Relaxed surfaces of YTiTaO6 (P2/m)

Miller indices refer to the conventional cell with roughly a = 5.2 Å, b = 8.9 Å, c = 4.8 Å, beta = 90.2°. A slab's termination, or an adsorbate's site, needn't be the most stable one. Unless it was free, the lattice is the bulk crystal's, which may come from another functional.

A (021) slab (48 O, 8 Ta, 8 Ti and 8 Y atoms), relaxed in r2SCAN:
72
Lattice="5.1653 0 0 0.0001 13.19 0 0 0 27.5682" pbc="T T F"
O 1.531 3.239 7.664
O 4.133 9.944 7.724
O 3.428 7.187 7.899
O 0.862 0.552 7.966
Ti 0.211 2.095 8.447
O 4.279 4.154 8.468
Ta 2.765 8.804 8.47
O 1.703 10.692 8.467
O 3.546 1.64 8.899
O 0.925 8.266 8.879
Y 5.087 6.221 8.994
Y 2.547 12.767 8.969
Ta 2.677 3.433 9.119
Ti 0.107 10.13 9.163
O 1.877 5.177 9.727
O 4.469 11.743 9.779
O 1.011 2.414 10.057
O 3.561 8.976 10.113
O 1.647 12.786 10.947
O 4.215 6.232 10.979
O 3.329 3.534 11.132
O 0.778 10.14 11.122
Ta 2.55 5.256 11.641
Ti 0.022 11.758 11.571
O 1.614 7.036 11.837
O 4.227 0.435 11.852
Y 5.143 2.505 12.127
Y 2.545 9.116 12.159
O 0.907 4.604 12.393
O 3.528 11.174 12.398
Ta 2.61 12.908 12.641
Ti 5.15 6.436 12.679
O 1.871 1.549 13.047
O 4.43 8.12 13.09
O 3.513 5.46 13.321
O 0.93 12.041 13.309
O 1.652 9.227 14.247
O 4.236 2.646 14.259
O 0.735 6.567 14.478
O 3.294 13.138 14.522
Ta 2.555 1.779 14.927
Ti 0.015 8.251 14.889
O 1.638 3.513 15.17
O 4.258 10.083 15.175
Y 2.621 5.571 15.409
Y 0.022 12.182 15.441
O 0.938 1.062 15.716
O 3.551 7.651 15.731
Ta 2.615 9.431 15.927
Ti 5.143 2.929 15.998
O 4.387 4.547 16.446
O 1.836 11.153 16.436
O 3.518 1.901 16.622
O 0.951 8.455 16.589
O 1.604 5.711 17.455
O 4.155 12.273 17.511
O 0.697 2.944 17.79
O 3.288 9.511 17.841
Ti 5.059 4.557 18.405
Ta 2.488 11.254 18.45
Y 2.618 1.92 18.6
Y 0.078 8.466 18.575
O 4.24 6.421 18.689
O 1.619 13.047 18.669
O 3.462 3.995 19.101
Ta 2.401 5.883 19.098
O 0.886 10.533 19.1
Ti 4.955 12.593 19.121
O 4.303 0.945 19.602
O 1.737 7.5 19.669
O 1.032 4.743 19.844
O 3.634 11.448 19.905

A (11-1) slab (48 O, 8 Ta, 8 Ti and 8 Y atoms), relaxed in r2SCAN:
72
Lattice="7.0798 0 0 -3.3113 9.6271 0 0 0 27.5396" pbc="T T F"
O 0.193 1.084 7.663
O 1.973 5.864 7.691
O 2.968 0.732 7.935
O 4.777 5.51 7.9
Ti 1.763 1.903 8.401
O 0.187 3.629 8.445
Ta 3.508 6.708 8.468
O 2.185 8.433 8.461
O 2.786 3.44 8.85
O -2.348 8.238 8.864
Y 5.051 3.599 8.954
Y -0.065 8.446 8.985
Ti 1.362 4.784 9.07
Ta 6.689 0.153 9.168
O 5.348 1.435 9.73
O 0.159 6.249 9.728
O 1.184 1.223 10.027
O 3.084 6.096 10.128
O 5.393 4.442 10.934
O 0.244 9.261 10.968
O 1.133 4.245 11.081
O 3.045 9.146 11.136
Ti 5.072 0.83 11.625
Ta -0.147 5.582 11.553
O 3.722 2.332 11.846
O -1.473 7.172 11.825
Y 1.436 2.209 12.086
Y 3.341 7.102 12.177
O 6.226 2.133 12.342
O 1.049 6.913 12.4
Ti 4.916 3.555 12.586
Ta -0.257 8.471 12.708
O 3.548 4.943 13.029
O 1.661 0.139 13.071
O 4.531 0.025 13.32
O -0.712 4.824 13.277
O 1.635 3.121 14.219
O 3.566 7.95 14.263
O 4.504 3.007 14.468
O -0.694 7.83 14.51
Ta 3.111 4.302 14.831
Ti -2.062 9.218 14.954
O 1.805 5.861 15.139
O -0.061 1.013 15.197
Y -0.487 5.671 15.363
Y 4.729 0.938 15.454
O 2.443 0.814 15.693
O 4.327 5.601 15.714
Ti 1.093 2.316 15.914
Ta 3.001 7.191 15.986
O -0.191 3.627 16.403
O 1.721 8.528 16.458
O 2.61 3.512 16.572
O -2.539 8.332 16.606
O -0.23 6.677 17.411
O 4.981 1.923 17.513
O 0.818 1.711 17.81
O 2.695 6.524 17.812
Ta -0.523 2.993 18.372
Ti 1.492 7.989 18.47
Y 2.919 4.327 18.554
Y -2.197 9.174 18.586
O 5.202 4.535 18.676
O 0.068 9.333 18.69
Ti 4.402 1.243 19.139
O 0.669 4.341 19.078
Ta -0.654 6.065 19.071
O 2.667 9.144 19.095
O 3.197 2.414 19.604
O -1.923 7.263 19.639
O 0.881 6.909 19.849
O 5.973 2.062 19.876

A (111) slab (48 O, 8 Ta, 8 Ti and 8 Y atoms), relaxed in r2SCAN:
72
Lattice="7.0798 0 0 3.3113 9.6271 0 0 0 27.5359" pbc="T T F"
O 5.749 3.908 7.652
O 3.977 8.785 7.705
O 3.513 2.237 7.927
O 8.747 7.172 7.899
Ti 5.187 2.266 8.421
O 5.533 6.755 8.442
O 7.504 2.035 8.461
Ta 3.417 7.074 8.459
O 3.548 5.176 8.835
O 5.457 0.38 8.911
Y 7.147 8.334 8.92
Y 2.097 3.478 9.014
Ti 5.568 4.972 9.055
Ta 0.368 0.342 9.189
O 7.436 4.923 9.675
O 2.224 0.123 9.784
O 5.151 3.129 10.016
O 3.31 7.892 10.109
O 7.555 7.512 10.904
O 2.336 2.668 11.004
O 7.256 0.905 11.136
O 5.375 5.706 11.114
Ta 7.237 5.566 11.515
Ti 2.005 0.824 11.675
O 4.05 0.597 11.833
O 2.168 5.365 11.83
Y 5.616 2.228 12.078
Y 3.796 6.975 12.171
O 7.238 3.824 12.362
O 5.367 8.665 12.394
Ti 2.125 3.579 12.635
Ta 7.359 8.485 12.656
O 4.045 3.611 13.041
O 9.267 8.397 13.048
O 1.922 1.748 13.327
O 7.079 6.562 13.264
O 6.072 1.398 14.209
O 4.227 6.212 14.272
O 2.039 4.377 14.488
O 7.261 9.162 14.495
Ta 3.946 4.288 14.88
Ti 9.18 9.194 14.901
O 5.939 4.109 15.142
O 4.067 8.949 15.174
Y 7.509 5.799 15.365
Y 2.378 0.918 15.458
O 3.945 2.55 15.703
O 9.138 7.408 15.706
Ti 5.99 2.322 15.861
Ta 4.068 7.208 16.021
O 7.818 2.241 16.4
O 5.93 7.068 16.422
O 5.658 0.479 16.532
O 3.75 5.261 16.632
O 7.995 4.882 17.427
O 2.843 0.017 17.52
O 5.77 3.023 17.752
O 3.87 7.85 17.861
Ta 7.626 2.804 18.347
Ti 5.738 7.802 18.481
Y 9.209 9.295 18.522
O 2.538 2.766 18.625
Y 4.158 4.439 18.615
O 7.757 7.597 18.701
Ti 2.807 0.88 19.115
O 0.49 1.111 19.075
Ta 7.888 5.699 19.077
O 5.772 6.018 19.094
O 4.481 0.909 19.609
O 2.559 5.602 19.637
O 7.328 3.988 19.831
O 5.557 8.865 19.884

A (132) slab (72 O, 12 Ta, 12 Ti and 12 Y atoms), relaxed in r2SCAN:
108
Lattice="11.409 0 0 -2.6222 11.1108 0 0 0 24.7173" pbc="T T F"
O 3.558 4.469 7.502
O 7.942 10.037 7.487
O 5.398 2.606 7.816
O 1.318 5.912 7.77
O -1.577 8.174 7.842
O 8.309 0.223 7.883
O 0.733 0.931 7.91
O 5.144 6.499 7.89
O 9.837 2.613 8.004
O 7.314 4.642 8.006
Y 2.2 2.701 8.127
Ta 5.478 4.548 8.137
Ti 3.122 6.459 8.121
O 2.894 8.188 8.086
Y 6.537 8.368 8.13
Ti -1.453 10.048 8.137
O 0.287 10.245 8.083
Ta 10.153 0.8 8.158
O 5.804 0.064 9.335
O -1.238 5.671 9.312
O 0.943 3.738 9.513
Y 8.775 3.861 9.477
Ta 0.688 5.755 9.522
O 7.805 7.373 9.542
Ti -1.636 7.633 9.537
Y 1.718 9.395 9.502
Ti 7.737 0.084 9.633
O 3.439 1.776 9.562
Ta 5.425 1.922 9.605
O 5.374 9.304 9.623
O 7.351 2.045 9.89
O 5.234 4.095 9.936
O 2.747 6.016 9.882
O 0.318 7.631 9.895
O -1.799 9.607 9.897
O 9.808 0.463 9.957
O 1.155 1.416 11.161
O 5.522 7.002 11.214
O 10.208 3.087 11.304
O 7.665 5.084 11.302
O 3.188 8.651 11.326
O 0.685 10.649 11.347
Ta 0.765 3.308 11.547
O 0.595 5.29 11.54
Ta 7.482 7.088 11.508
Ti 3.096 1.449 11.564
O 5.018 1.764 11.552
Y 4.093 5.222 11.626
O 9.414 7.303 11.575
Ti 5.152 8.967 11.567
Y 8.551 10.727 11.601
O 4.924 10.836 11.582
O 2.716 3.397 11.762
O 7.092 8.988 11.814
O 7.859 2.689 12.904
O 0.826 8.28 12.956
O 10.027 0.841 13.136
Y 6.4 0.95 13.116
O 5.537 4.374 13.143
Y -0.55 6.455 13.091
Ti 9.8 2.71 13.15
Ta 7.47 4.589 13.209
O 2.948 6.387 13.177
Ta 2.777 8.369 13.17
O -1.475 9.913 13.165
Ti 0.447 10.228 13.153
O 2.857 1.028 13.37
O 0.355 3.026 13.391
O 7.287 6.593 13.416
O 4.743 8.59 13.413
O 9.43 4.675 13.504
O 2.387 10.261 13.557
O 7.765 0.103 14.76
O 5.341 2.07 14.82
O 3.224 4.046 14.822
O 0.795 5.661 14.836
O -1.692 7.582 14.782
O 7.6 9.632 14.827
Ti 9.836 0.482 15.084
O 9.578 2.373 15.094
Ta -1.883 9.755 15.112
Y 1.825 2.282 15.215
Ti 5.178 4.044 15.181
O 7.146 4.304 15.175
Ta 2.854 5.922 15.195
Y 6.177 7.816 15.24
O 2.6 7.939 15.204
O 0.103 9.901 15.156
O 0.36 0.503 15.382
O 4.78 6.006 15.405
O 3.256 1.432 16.634
Ti 4.996 1.629 16.58
Y 8.414 3.309 16.588
O 0.649 3.489 16.631
Ti 0.42 5.218 16.596
Ta 9.474 7.129 16.58
Y 1.343 8.976 16.59
Ta 4.798 10.877 16.559
O 7.637 7.035 16.711
O 5.115 9.064 16.714
O 9.264 0.344 16.835
O 9.808 5.178 16.828
O 2.809 10.746 16.807
O 5.12 3.503 16.875
O 2.224 5.765 16.948
O -1.855 9.071 16.902
O 7.01 1.64 17.231
O -0.015 7.208 17.215
